Relaxed crystal structures

Y3Au3Bi4 (I-43d), relaxed in r2SCAN:
{"group": "I-43d", "cell": {"a": 10.115}, "sites": [["Y", "12a", 0.375, 0, 0.25], ["Au", "12b", 0.875, 0, 0.25], ["Bi", "16c", 0.0899, 0.0899, 0.0899]]}

Ca5AuBi3 (P63/mcm), relaxed in r2SCAN:
{"group": "P6_3/mcm", "cell": {"a": 9.286, "c": 7.239}, "sites": [["Ca", "4d", "1/3", "2/3", 0], ["Ca", "6g", 0.257, 0, 0.25], ["Bi", "6g", 0.6083, 0, 0.25], ["Au", "2b", 0, 0, 0]]}

Sr5AuBi3 (P63/mcm), relaxed in r2SCAN:
{"group": "P6_3/mcm", "cell": {"a": 9.782, "c": 7.656}, "sites": [["Sr", "4d", "1/3", "2/3", 0], ["Sr", "6g", 0.2585, 0, 0.25], ["Bi", "6g", 0.6098, 0, 0.25], ["Au", "2b", 0, 0, 0]]}

Na5AuBi2 (C2/m), relaxed in r2SCAN:
{"group": "C2/m", "cell": {"a": 9.744, "b": 5.376, "c": 18.842, "beta": 100.05}, "sites": [["Na", "4i", 0.712, 0, 0.0605], ["Na", "4i", 0.0662, 0, 0.1374], ["Na", "4i", 0.6472, 0, 0.2567], ["Na", "4i", 0.9493, 0, 0.3499], ["Na", "4i", 0.6334, 0, 0.444], ["Au", "4i", 0.3347, 0, 0.2473], ["Bi", "4i", 0.3967, 0, 0.112], ["Bi", "4i", 0.2774, 0, 0.3831]]}
